Relaxed structures from a DFT study of one CO molecule in organosilicate glass (SiCOH) with one methyl group to three Si (modelled as Si30C10O55H30)

They can include metastable forms, forms that only their symmetry keeps from distorting, and reference structures, such as a clean host or a free molecule. Many lattices were held, and may come from another functional. Learned potentials proposed many of the starting structures, and made any amorphous part.

A cell of the film with one added CO (11 C, 30 H, 56 O and 30 Si atoms), relaxed in r2SCAN+rVV10:
127
Lattice="11.9512 -0.0943 0.067 -0.0942 12.1278 0.0674 0.0664 0.0679 11.9111" pbc="T T T"
O 2.634 5.838 0.12
Si 2.775 2.337 0.197
Si 9.549 11.714 0.294
O 2.986 10.613 0.407
O 8.786 3.578 0.611
Si 8.405 5.165 0.632
C 7.873 11.038 0.599
O 3.5 1.032 0.826
O 9.782 6.035 0.821
H 7.927 9.998 0.938
C 5.038 8.324 1.061
O 1.863 2.985 1.346
O 0.38 6.819 1.274
H 7.33 11.62 1.349
O 11.577 4.253 1.473
Si 2.777 11.778 1.51
O 10.536 11.499 1.585
Si 11.08 5.763 1.74
O 1.18 12.004 1.69
H 6.301 4.99 1.855
C 7.261 5.487 2.03
O 11.545 1.77 2.114
Si 0.48 3.2 2.122
H 7.071 6.558 2.155
Si 11.791 0.189 2.281
H 7.681 5.106 2.968
H 4.609 11.073 3.003
H 4.299 2.557 3.07
H 9.766 8.57 3.053
C 3.528 11.222 3.088
H 5.314 1.118 3.238
O 10.661 5.927 3.293
H 3.082 10.251 3.337
H 8.669 10.948 3.35
H 11.495 8.466 3.411
H 6.011 2.721 3.487
C 5.115 2.108 3.649
O 0.849 3.583 3.639
H 10.664 10.008 3.556
C 10.556 8.939 3.716
H 5.468 5.926 3.809
H 8.117 0.357 3.879
H 3.326 11.903 3.919
O 11.673 12.004 3.931
H 7.053 11.008 4.067
C 8.072 11.407 4.14
H 4.798 7.279 4.715
O 2.711 5.028 4.788
C 5.244 6.284 4.816
Si 10.571 5.648 4.886
Si 1.267 4.337 4.999
O 10.789 2 5.161
O 9.629 4.36 5.197
Si 11.41 0.507 5.307
O 0.122 5.426 5.359
H 6.189 6.381 5.362
Si 4.747 2.13 5.45
Si 10.192 8.564 5.476
O 9.938 6.947 5.617
Si 4.089 5.149 5.663
O 3.304 1.464 5.843
Si 8.74 11.058 5.825
O 8.304 2.186 5.93
O 4.738 3.682 5.927
Si 9.736 2.935 5.964
O 8.905 9.437 6.031
O 0.811 0.679 6.118
O 10.23 11.682 6.07
O 1.392 3.268 6.208
O 5.86 1.297 6.286
H 4.473 8.965 6.425
O 11.483 8.95 6.385
Si 1.904 1.777 6.587
Si 7.363 1.24 6.869
O 7.767 11.814 6.902
H 4.283 10.623 7.016
O 3.701 5.719 7.122
C 4.456 9.586 7.326
O 10.24 3.131 7.484
Si 0.063 9.148 7.827
O 1.677 9.202 7.776
H 5.444 9.533 7.792
O 1.274 5.97 8.131
H 5.86 6.703 8.099
O 2.061 1.693 8.196
H 7.624 6.595 8.272
O 7.437 1.829 8.356
Si 2.861 6.014 8.441
Si 3.138 9.04 8.474
O 11.431 10.365 8.634
C 6.684 6.747 8.815
O 11.493 7.781 8.753
Si 10.676 3.654 8.947
O 10.755 5.272 8.946
H 5.043 0.565 8.97
O 3.285 7.487 8.965
Si 0.027 6.395 9.085
H 4.135 2.045 9.263
O 0.204 3.221 9.27
H 6.71 7.75 9.253
Si 1.084 1.888 9.478
O 6.394 3.996 9.493
O 0.063 0.651 9.589
C 4.969 1.441 9.623
Si 6.545 2.375 9.611
O 3.194 4.94 9.604
O 3.179 9.911 9.847
O 9.615 3.163 10.039
Si 11.601 11.137 10.037
Si 6.528 5.489 10.139
H 4.739 1.077 10.627
O 0.529 6.396 10.623
O 1.959 1.988 10.822
O 0.846 10.597 10.845
O 10.246 11.039 10.902
O 7.412 2.072 10.959
Si 3.752 5.054 11.127
O 7.826 5.619 11.109
O 5.214 5.735 11.103
Si 2.254 9.892 11.17
Si 8.914 2.535 11.351
H 7.36 11.127 11.582
O 3.914 3.547 11.708
O 1.97 8.39 11.677
O 9.721 1.252 11.867
Si 1.418 6.898 11.876
O 5.532 8.658 11.954

A cell of the film with one added CO (11 C, 30 H, 56 O and 30 Si atoms), relaxed in r2SCAN+rVV10:
127
Lattice="11.9512 -0.0943 0.067 -0.0942 12.1278 0.0674 0.0664 0.0679 11.9111" pbc="T T T"
O 2.614 5.833 0.107
Si 2.778 2.343 0.185
Si 9.545 11.716 0.292
O 2.992 10.592 0.435
O 8.79 3.574 0.606
Si 8.394 5.157 0.626
C 7.86 11.05 0.578
O 3.498 1.031 0.806
O 9.765 6.032 0.832
H 7.896 10.005 0.903
O 1.865 2.988 1.335
O 0.363 6.824 1.251
H 7.32 11.631 1.331
O 11.577 4.257 1.472
Si 2.763 11.786 1.503
O 10.511 11.513 1.599
O 1.16 12.011 1.641
Si 11.073 5.764 1.738
H 6.3 4.917 1.848
C 7.228 5.479 2.004
O 11.544 1.779 2.114
Si 0.485 3.205 2.116
H 6.971 6.541 2.065
Si 11.787 0.195 2.27
O 3.073 7.666 2.821
H 7.662 5.173 2.962
H 4.284 2.589 3.097
H 9.734 8.57 3.067
H 4.547 11.101 3.065
C 3.472 11.3 3.122
H 5.327 1.167 3.226
O 10.678 5.934 3.296
H 11.472 8.482 3.395
H 2.979 10.376 3.441
H 8.617 10.92 3.355
H 5.994 2.774 3.514
C 2.171 7.708 3.512
H 10.63 10.018 3.548
O 0.871 3.586 3.63
C 5.109 2.142 3.663
C 10.534 8.948 3.713
H 5.454 5.91 3.804
H 8.084 0.336 3.887
H 3.288 12.049 3.896
O 11.703 12.006 3.919
H 7.016 10.992 4.106
C 8.039 11.387 4.154
O 2.745 5.006 4.792
C 5.33 6.199 4.849
Si 10.597 5.651 4.889
H 5.008 7.244 4.866
Si 1.29 4.327 4.997
O 10.799 1.998 5.144
O 9.649 4.364 5.197
Si 11.419 0.503 5.291
H 6.307 6.136 5.34
O 0.148 5.418 5.358
Si 4.75 2.109 5.466
Si 10.206 8.57 5.478
O 9.972 6.95 5.626
Si 4.114 5.119 5.686
O 3.311 1.429 5.85
Si 8.741 11.05 5.828
O 8.312 2.184 5.915
Si 9.747 2.931 5.952
O 4.727 3.646 5.993
O 8.915 9.431 6.046
O 10.233 11.677 6.041
O 0.81 0.669 6.117
O 1.41 3.253 6.2
O 5.875 1.268 6.273
H 4.425 8.995 6.401
O 11.499 8.975 6.376
Si 1.909 1.759 6.586
Si 7.378 1.24 6.863
O 7.792 11.817 6.919
H 4.284 10.645 7.026
O 3.713 5.741 7.118
C 4.448 9.599 7.313
O 10.247 3.114 7.474
H 5.448 9.519 7.748
Si 0.067 9.163 7.824
O 1.68 9.231 7.794
O 1.281 5.975 8.115
H 5.859 6.717 8.097
O 2.06 1.682 8.194
O 7.438 1.851 8.342
H 7.621 6.582 8.262
Si 2.865 6.026 8.435
Si 3.145 9.055 8.48
O 11.424 10.371 8.639
O 11.494 7.784 8.73
C 6.686 6.748 8.809
Si 10.678 3.655 8.931
O 10.756 5.272 8.91
H 5.069 0.542 8.981
O 3.284 7.498 8.96
Si 0.025 6.397 9.059
H 4.139 2.018 9.229
H 6.731 7.752 9.244
O 0.207 3.227 9.258
Si 1.082 1.891 9.473
O 6.373 4.001 9.489
O 0.057 0.659 9.592
C 4.976 1.433 9.612
Si 6.542 2.382 9.6
O 3.198 4.949 9.596
O 3.212 9.913 9.86
O 9.62 3.172 10.029
Si 11.611 11.141 10.041
Si 6.52 5.493 10.136
H 4.738 1.088 10.621
O 0.514 6.393 10.601
O 1.961 2 10.811
O 0.875 10.613 10.831
O 7.413 2.081 10.946
O 10.266 11.029 10.919
Si 3.75 5.064 11.121
O 7.825 5.607 11.097
O 5.208 5.755 11.101
Si 2.272 9.891 11.175
Si 8.917 2.538 11.338
H 7.354 11.163 11.557
O 3.917 3.554 11.699
O 1.955 8.388 11.655
O 9.723 1.252 11.846
Si 1.404 6.897 11.853

A cell of the film with one added CO (11 C, 30 H, 56 O and 30 Si atoms), relaxed in r2SCAN+rVV10:
127
Lattice="11.9512 -0.0943 0.067 -0.0942 12.1278 0.0674 0.0664 0.0679 11.9111" pbc="T T T"
O 2.628 5.855 0.104
Si 2.785 2.365 0.181
Si 9.563 11.71 0.285
O 3.005 10.626 0.393
O 8.803 3.575 0.596
Si 8.41 5.158 0.629
C 7.886 11.046 0.616
O 3.51 1.056 0.8
O 9.779 6.033 0.843
H 7.928 10.004 0.948
O 1.88 3.013 1.335
O 0.375 6.822 1.254
H 7.362 11.633 1.375
O 11.578 4.252 1.491
Si 2.821 11.792 1.499
O 10.577 11.494 1.554
Si 11.087 5.765 1.75
O 1.228 11.99 1.738
H 6.319 4.889 1.843
C 7.243 5.454 2.011
O 11.581 1.759 2.099
Si 0.498 3.2 2.119
H 6.98 6.513 2.096
Si 11.819 0.177 2.277
H 4.746 11.207 2.906
H 7.678 5.131 2.963
C 3.661 11.259 3.038
H 4.239 2.671 3.136
H 9.566 8.589 3.113
H 5.292 1.252 3.204
O 10.689 5.937 3.308
H 11.319 8.477 3.321
H 3.312 10.249 3.277
H 8.565 10.925 3.381
H 10.51 10.023 3.538
H 5.95 2.85 3.553
O 0.871 3.566 3.64
C 5.07 2.207 3.681
C 10.414 8.953 3.705
H 5.49 5.723 3.808
H 8.01 0.323 3.936
H 3.435 11.9 3.893
O 11.651 11.99 3.924
H 6.972 10.96 4.15
C 7.988 11.373 4.191
C 1.676 7.898 4.341
H 4.99 7.152 4.715
O 2.716 5.003 4.824
C 5.328 6.116 4.814
Si 10.582 5.641 4.895
O 2.607 8.261 4.884
Si 1.271 4.301 5.015
O 10.786 1.996 5.152
O 9.619 4.36 5.183
Si 11.389 0.493 5.298
H 6.29 6.115 5.337
O 0.118 5.376 5.387
Si 4.717 2.103 5.483
Si 10.17 8.568 5.483
O 9.966 6.944 5.637
Si 4.095 5.104 5.704
O 3.29 1.384 5.844
O 8.298 2.175 5.914
Si 9.728 2.932 5.949
Si 8.71 11.042 5.858
O 0.784 0.644 6.121
O 4.662 3.622 6.061
O 8.893 9.425 6.088
O 10.2 11.677 6.055
O 1.4 3.219 6.209
O 5.86 1.26 6.262
O 11.488 8.981 6.351
H 4.619 8.912 6.515
Si 1.895 1.723 6.589
Si 7.357 1.242 6.865
H 4.274 10.597 6.939
O 7.768 11.817 6.949
O 3.729 5.787 7.118
C 4.492 9.604 7.351
O 10.229 3.135 7.469
O 1.688 9.218 7.739
Si 0.074 9.167 7.797
H 5.441 9.664 7.891
O 1.29 5.982 8.11
H 5.875 6.734 8.103
O 2.056 1.645 8.197
O 7.418 1.876 8.334
H 7.637 6.583 8.26
Si 2.873 6.046 8.437
Si 3.14 9.066 8.463
O 11.454 10.378 8.623
O 11.5 7.79 8.707
C 6.707 6.76 8.811
Si 10.684 3.659 8.925
O 10.768 5.278 8.92
H 5.043 0.582 8.966
O 3.274 7.518 8.974
Si 0.035 6.408 9.055
O 0.216 3.225 9.23
H 6.764 7.766 9.239
H 4.134 2.061 9.256
Si 1.081 1.888 9.473
O 6.382 4.018 9.507
C 4.967 1.458 9.618
Si 6.54 2.397 9.606
O 3.211 4.965 9.592
O 11.997 0.571 9.674
O 3.158 9.942 9.831
O 9.635 3.167 10.028
Si 11.6 11.143 10.034
Si 6.534 5.513 10.143
H 4.736 1.094 10.621
O 0.53 6.422 10.596
O 1.958 2.017 10.813
O 7.424 2.079 10.939
O 0.842 10.62 10.859
O 10.235 11.028 10.883
Si 3.762 5.085 11.118
O 7.838 5.625 11.106
O 5.219 5.779 11.102
Si 2.253 9.91 11.168
Si 8.928 2.534 11.335
H 7.361 11.153 11.606
O 3.926 3.574 11.692
O 1.96 8.41 11.673
O 9.729 1.248 11.852
Si 1.412 6.915 11.858

A cell of the film with one added CO (11 C, 30 H, 56 O and 30 Si atoms), relaxed in r2SCAN+rVV10:
127
Lattice="11.9512 -0.0943 0.067 -0.0942 12.1278 0.0674 0.0664 0.0679 11.9111" pbc="T T T"
O 2.578 5.84 0.129
Si 2.763 2.337 0.192
Si 9.581 11.749 0.297
O 2.989 10.61 0.415
C 7.895 11.085 0.586
O 8.733 3.554 0.658
Si 8.326 5.132 0.666
O 3.487 1.04 0.842
O 9.696 6.011 0.86
H 7.927 10.066 0.985
O 0.308 6.807 1.245
O 1.815 2.986 1.308
H 7.342 11.714 1.291
O 11.517 4.24 1.466
Si 2.777 11.775 1.519
O 10.547 11.501 1.596
Si 11.023 5.749 1.742
O 1.181 12.004 1.711
H 6.23 4.907 1.897
C 7.158 5.473 2.038
Si 0.454 3.211 2.114
H 6.902 6.537 2.072
O 11.538 1.768 2.161
Si 11.795 0.187 2.308
H 4.407 2.445 2.983
H 7.593 5.192 3.003
H 9.739 8.565 3.046
H 4.599 11.029 3.005
C 3.524 11.21 3.096
H 5.4 1.008 3.258
O 10.632 5.921 3.301
H 6.104 2.615 3.449
H 11.473 8.459 3.375
H 3.048 10.256 3.351
H 8.711 10.994 3.358
H 10.652 10.006 3.511
C 5.197 2.019 3.611
O 0.855 3.639 3.61
C 10.542 8.941 3.689
H 5.43 6.121 3.828
H 8.176 0.409 3.889
H 3.344 11.9 3.925
O 11.667 11.994 3.957
H 7.092 11.073 4.064
C 8.116 11.457 4.146
O 2.723 5.076 4.761
Si 10.574 5.672 4.9
C 5.219 6.397 4.862
H 4.746 7.384 4.851
Si 1.279 4.385 4.972
O 10.803 2.023 5.164
Si 11.424 0.529 5.324
O 9.647 4.384 5.251
O 0.138 5.474 5.345
Si 4.784 2.138 5.397
H 6.171 6.476 5.397
Si 10.206 8.594 5.46
Si 4.104 5.17 5.635
O 9.952 6.979 5.625
O 3.321 1.521 5.799
O 4.805 3.714 5.782
Si 8.762 11.093 5.837
O 8.313 2.2 5.938
Si 9.749 2.942 5.986
O 8.928 9.471 6.028
O 0.837 0.716 6.117
O 10.244 11.723 6.115
O 1.399 3.31 6.175
O 5.862 1.325 6.295
O 11.512 9 6.343
H 4.445 9.06 6.393
Si 1.929 1.828 6.559
Si 7.365 1.261 6.875
O 7.767 11.833 6.907
O 3.71 5.609 7.136
H 4.313 10.675 7.104
C 4.463 9.614 7.336
O 10.245 3.095 7.515
Si 0.074 9.158 7.796
O 1.688 9.218 7.78
H 5.459 9.501 7.775
H 5.869 6.546 8.042
O 1.276 5.952 8.095
O 2.103 1.771 8.167
H 7.628 6.494 8.289
O 7.433 1.852 8.362
Si 2.857 5.979 8.428
Si 3.15 9.028 8.472
O 11.423 10.345 8.638
O 11.489 7.761 8.663
C 6.663 6.648 8.786
O 10.748 5.272 8.917
O 3.297 7.461 8.907
Si 10.677 3.655 8.964
Si 0.027 6.39 9.038
H 5.198 0.359 9.145
H 4.175 1.795 9.19
H 6.649 7.67 9.173
O 0.21 3.238 9.292
Si 1.114 1.912 9.449
O 0.108 0.66 9.499
Si 6.537 2.322 9.643
O 6.303 3.934 9.563
O 3.151 4.932 9.624
C 5.017 1.301 9.676
O 3.205 9.859 9.867
Si 11.635 11.164 10.009
O 9.62 3.203 10.078
Si 6.474 5.446 10.156
O 0.518 6.413 10.578
H 4.74 1.042 10.699
O 8.793 8.381 10.665
O 1.985 1.969 10.798
O 0.884 10.641 10.818
O 10.287 11.116 10.889
O 7.442 2.027 10.966
Si 3.711 5.065 11.143
O 7.77 5.561 11.128
O 5.164 5.764 11.105
C 9.861 8.35 11.054
Si 2.26 9.887 11.177
Si 8.921 2.541 11.376
H 7.403 11.13 11.556
O 3.898 3.558 11.726
O 1.917 8.401 11.692
O 9.774 1.289 11.893
Si 1.366 6.905 11.863

A cell of the film with one added CO (11 C, 30 H, 56 O and 30 Si atoms), relaxed in r2SCAN+rVV10:
127
Lattice="11.9512 -0.0943 0.067 -0.0942 12.1278 0.0674 0.0664 0.0679 11.9111" pbc="T T T"
Si 2.755 2.33 0.205
O 2.701 5.844 0.176
O 2.96 10.717 0.23
Si 9.545 11.808 0.322
Si 8.445 5.317 0.587
C 7.843 11.175 0.579
O 8.748 3.708 0.693
O 9.885 6.098 0.694
O 3.474 1.052 0.91
H 7.861 10.129 0.903
O 1.857 3.026 1.333
O 0.439 6.804 1.305
H 7.305 11.763 1.327
O 11.563 4.253 1.427
Si 2.727 11.748 1.452
O 10.493 11.54 1.632
Si 11.102 5.771 1.702
H 6.351 6.045 1.678
O 1.132 11.982 1.661
O 5.897 3.34 1.828
C 7.407 6.001 1.95
O 11.555 1.788 2.129
Si 0.473 3.227 2.107
C 5.049 3.976 2.238
H 7.742 7.025 2.153
Si 11.777 0.208 2.306
H 7.514 5.429 2.876
H 4.463 10.746 2.897
H 9.851 8.65 2.987
C 3.396 10.971 2.972
H 4.692 1.364 3.078
H 2.861 10.017 3.067
O 10.599 5.901 3.24
H 8.866 10.971 3.34
H 11.538 8.408 3.46
O 0.813 3.631 3.622
H 10.819 10.006 3.582
H 6.326 1.683 3.673
C 10.618 8.946 3.71
H 8.255 0.381 3.779
C 5.357 1.247 3.933
H 5.257 6.38 3.853
H 7.191 11.028 3.886
H 3.209 11.549 3.88
O 11.679 12.053 3.966
H 5.509 0.181 4.11
C 8.192 11.435 4.06
O 2.629 5.157 4.749
Si 10.498 5.653 4.843
C 5.189 6.396 4.944
Si 1.222 4.399 4.976
O 10.744 2.032 5.206
O 9.571 4.37 5.213
H 4.826 7.383 5.245
Si 11.387 0.547 5.344
O 0.047 5.456 5.338
O 4.735 3.62 5.39
H 6.196 6.268 5.353
Si 10.141 8.568 5.444
Si 4.772 2.001 5.492
Si 4.056 5.087 5.543
O 9.839 6.958 5.542
Si 8.725 11.095 5.788
O 3.289 1.466 5.914
O 8.267 2.227 6.046
Si 9.703 2.971 6.024
O 8.864 9.468 5.976
O 10.208 11.711 6.101
O 0.778 0.737 6.17
O 1.394 3.317 6.17
H 4.214 9.471 6.155
O 11.407 8.898 6.401
O 5.804 1.513 6.649
Si 1.884 1.837 6.611
O 7.684 11.831 6.821
Si 7.361 1.265 7
O 3.698 5.28 7.116
C 4.335 9.839 7.179
H 4.185 10.925 7.159
O 10.227 3.185 7.539
H 5.365 9.645 7.493
O 1.61 9.274 7.736
Si 0.002 9.151 7.83
H 5.845 6.522 8
O 1.291 5.958 8.099
O 2.054 1.796 8.219
H 7.607 6.5 8.203
Si 2.895 5.946 8.326
Si 3.116 9.065 8.309
O 7.571 1.696 8.534
O 3.396 7.472 8.532
O 11.298 10.346 8.62
C 6.652 6.64 8.724
O 11.535 7.781 8.799
Si 10.656 3.686 9.015
O 10.791 5.297 9.003
Si 0.085 6.396 9.105
H 6.629 7.666 9.104
H 5.178 0.404 9.173
H 4.207 1.869 9.296
O 0.159 3.204 9.363
O 0.094 0.609 9.532
Si 1.068 1.882 9.504
O 6.42 3.922 9.501
O 3.194 5.045 9.629
C 5.046 1.332 9.739
Si 6.6 2.308 9.71
O 3.198 9.758 9.778
Si 11.569 11.118 10.01
O 9.575 3.252 10.114
Si 6.545 5.437 10.104
O 0.634 6.398 10.628
O 0.824 10.482 10.725
H 4.796 1.052 10.765
O 1.935 1.913 10.858
O 10.257 11.119 10.944
O 7.862 5.644 11.036
O 7.421 2.116 11.104
Si 3.773 5.061 11.134
O 5.261 5.688 11.11
Si 2.26 9.853 11.087
Si 8.914 2.633 11.457
O 3.879 3.52 11.638
H 7.348 11.299 11.552
O 2.028 8.393 11.728
O 9.765 1.359 11.938
Si 1.483 6.895 11.911

A cell of the film with one added CO (11 C, 30 H, 56 O and 30 Si atoms), relaxed in r2SCAN+rVV10:
127
Lattice="11.9512 -0.0943 0.067 -0.0942 12.1278 0.0674 0.0664 0.0679 11.9111" pbc="T T T"
Si 2.747 2.327 0.201
O 2.692 5.847 0.168
O 2.966 10.706 0.238
Si 9.547 11.804 0.317
Si 8.445 5.304 0.596
C 7.841 11.179 0.569
O 8.757 3.697 0.698
O 9.882 6.091 0.697
O 3.468 1.049 0.903
H 7.851 10.135 0.902
O 1.855 3.024 1.333
O 0.433 6.806 1.3
H 7.299 11.775 1.309
O 11.564 4.253 1.434
Si 2.727 11.745 1.453
O 10.489 11.536 1.632
Si 11.1 5.771 1.704
H 6.356 6.043 1.69
O 1.13 11.972 1.66
O 5.876 3.355 1.812
C 7.41 5.979 1.967
O 11.554 1.784 2.126
Si 0.472 3.223 2.11
C 5.023 3.972 2.238
H 7.76 6.993 2.193
Si 11.775 0.203 2.304
H 7.503 5.387 2.883
H 4.478 10.776 2.898
H 9.835 8.654 2.99
C 3.408 10.986 2.978
H 4.692 1.378 3.081
H 2.888 10.026 3.087
O 10.599 5.903 3.242
H 8.866 10.98 3.341
H 11.526 8.407 3.449
O 0.813 3.621 3.626
H 10.811 10.007 3.58
H 6.325 1.711 3.672
C 10.608 8.947 3.707
H 8.232 0.378 3.787
H 5.26 6.375 3.847
C 5.362 1.262 3.933
H 7.191 11.009 3.889
H 3.219 11.572 3.88
O 11.676 12.05 3.965
H 5.527 0.197 4.101
C 8.186 11.432 4.064
O 2.632 5.15 4.744
Si 10.501 5.654 4.845
C 5.188 6.399 4.937
Si 1.224 4.394 4.976
O 10.743 2.032 5.203
O 9.573 4.371 5.214
H 4.821 7.388 5.23
Si 11.387 0.547 5.341
O 0.051 5.454 5.335
H 6.194 6.276 5.35
O 4.743 3.624 5.399
Si 10.144 8.57 5.444
Si 4.775 2.005 5.496
Si 4.058 5.089 5.541
O 9.846 6.959 5.547
Si 8.725 11.094 5.791
O 3.291 1.47 5.915
O 8.267 2.226 6.045
Si 9.703 2.97 6.022
O 8.867 9.467 5.981
O 10.207 11.713 6.1
O 0.779 0.738 6.165
O 1.395 3.318 6.175
H 4.21 9.471 6.152
O 11.414 8.908 6.394
Si 1.884 1.836 6.611
O 5.805 1.511 6.653
O 7.686 11.83 6.826
Si 7.363 1.264 7.002
O 3.696 5.289 7.112
C 4.34 9.837 7.176
H 4.199 10.924 7.158
O 10.228 3.182 7.537
H 5.37 9.634 7.485
O 1.614 9.28 7.738
Si 0.006 9.158 7.825
H 5.846 6.522 8.01
O 1.287 5.966 8.093
O 2.05 1.788 8.22
H 7.608 6.504 8.217
Si 2.891 5.952 8.322
Si 3.121 9.069 8.309
O 7.574 1.699 8.535
O 3.395 7.476 8.533
O 11.302 10.352 8.615
C 6.652 6.638 8.737
O 11.532 7.788 8.791
Si 10.657 3.69 9.01
O 10.786 5.302 8.99
Si 0.08 6.402 9.096
H 6.625 7.662 9.123
H 5.211 0.369 9.22
H 4.216 1.822 9.283
O 0.164 3.216 9.356
O 0.07 0.624 9.526
Si 1.06 1.886 9.501
O 6.412 3.916 9.505
O 3.187 5.048 9.623
Si 6.603 2.304 9.713
C 5.058 1.313 9.753
O 3.208 9.761 9.778
Si 11.569 11.126 10.005
O 9.58 3.257 10.114
Si 6.541 5.429 10.112
O 0.624 6.4 10.621
O 0.841 10.511 10.712
H 4.8 1.062 10.784
O 1.923 1.908 10.857
O 10.262 11.108 10.946
O 7.854 5.631 11.049
O 7.428 2.116 11.104
Si 3.764 5.061 11.129
O 5.253 5.685 11.112
Si 2.264 9.858 11.082
Si 8.923 2.63 11.454
H 7.353 11.297 11.537
O 3.867 3.519 11.627
O 2.012 8.398 11.714
O 9.775 1.353 11.926
Si 1.473 6.898 11.903

A cell of the film with one added CO (11 C, 30 H, 56 O and 30 Si atoms), relaxed in r2SCAN+rVV10:
127
Lattice="11.9512 -0.0943 0.067 -0.0942 12.1278 0.0674 0.0664 0.0679 11.9111" pbc="T T T"
Si 2.754 2.325 0.205
O 2.705 5.839 0.182
O 2.97 10.692 0.248
Si 9.548 11.806 0.32
Si 8.46 5.311 0.592
C 7.842 11.179 0.565
O 8.771 3.703 0.687
O 9.897 6.098 0.699
O 3.473 1.04 0.897
H 7.853 10.135 0.897
O 1.866 3.017 1.344
O 0.448 6.816 1.303
H 7.295 11.774 1.302
O 11.583 4.262 1.436
Si 2.716 11.743 1.449
O 10.477 11.545 1.645
O 1.118 11.985 1.627
Si 11.115 5.779 1.706
H 6.368 6.033 1.692
O 5.938 3.325 1.809
C 7.424 5.983 1.964
O 11.552 1.793 2.123
Si 0.48 3.224 2.113
C 5.072 3.936 2.219
H 7.762 7.002 2.181
Si 11.775 0.212 2.298
H 7.527 5.398 2.884
H 4.417 10.745 2.939
H 9.856 8.66 3
C 3.354 10.99 2.995
H 4.68 1.369 3.078
H 2.8 10.049 3.108
O 10.614 5.91 3.243
H 8.841 10.963 3.34
H 11.545 8.419 3.468
O 0.817 3.617 3.632
H 10.822 10.014 3.603
H 6.317 1.681 3.667
C 10.623 8.953 3.724
H 8.189 0.351 3.787
O 11.8 -0.07 3.891
C 5.349 1.244 3.929
H 5.261 6.374 3.85
H 7.174 10.968 3.912
H 3.166 11.594 3.886
H 5.504 0.177 4.096
C 8.164 11.408 4.07
O 2.639 5.142 4.749
Si 10.51 5.652 4.845
C 5.197 6.386 4.941
Si 1.23 4.389 4.981
O 10.747 2.025 5.199
O 9.58 4.366 5.201
H 4.838 7.374 5.248
Si 11.396 0.543 5.335
O 0.057 5.451 5.34
H 6.207 6.255 5.345
O 4.746 3.612 5.399
Si 4.775 1.992 5.494
Si 4.066 5.079 5.546
O 9.85 6.953 5.548
Si 10.15 8.564 5.455
Si 8.728 11.085 5.792
O 3.292 1.46 5.92
O 8.27 2.224 6.037
Si 9.707 2.967 6.014
O 8.872 9.459 5.992
H 4.188 9.492 6.138
O 10.216 11.698 6.079
O 0.779 0.733 6.173
O 1.398 3.312 6.18
O 11.418 8.891 6.412
O 5.811 1.496 6.644
Si 1.886 1.83 6.617
O 7.703 11.83 6.833
Si 7.37 1.263 6.998
O 3.707 5.282 7.117
C 4.342 9.841 7.164
H 4.217 10.93 7.164
O 10.231 3.184 7.528
H 5.375 9.618 7.451
O 1.621 9.285 7.744
Si 0.014 9.153 7.84
H 5.853 6.518 8.009
O 1.303 5.962 8.102
O 2.056 1.783 8.225
H 7.612 6.539 8.238
Si 2.908 5.953 8.327
Si 3.131 9.073 8.307
O 7.576 1.707 8.529
O 3.408 7.48 8.527
O 11.304 10.348 8.623
C 6.647 6.652 8.746
O 11.556 7.785 8.816
Si 10.661 3.689 9.001
O 10.796 5.3 8.984
Si 0.094 6.392 9.106
H 6.592 7.676 9.13
H 5.192 0.403 9.185
H 4.217 1.868 9.285
O 0.165 3.211 9.35
O 0.078 0.619 9.533
Si 1.064 1.884 9.503
O 6.427 3.929 9.506
O 3.212 5.057 9.632
C 5.055 1.338 9.74
Si 6.608 2.315 9.709
O 3.224 9.768 9.775
Si 11.577 11.122 10.012
O 9.582 3.255 10.103
Si 6.551 5.44 10.118
O 0.633 6.37 10.632
O 0.851 10.502 10.713
H 4.799 1.068 10.767
O 1.925 1.916 10.861
O 7.872 5.646 11.046
O 10.274 11.103 10.958
O 7.432 2.118 11.1
Si 3.781 5.06 11.141
O 5.27 5.681 11.132
Si 2.276 9.852 11.078
Si 8.928 2.632 11.447
H 7.358 11.295 11.531
O 3.877 3.515 11.635
O 2.027 8.383 11.691
O 9.778 1.353 11.92
Si 1.486 6.888 11.905
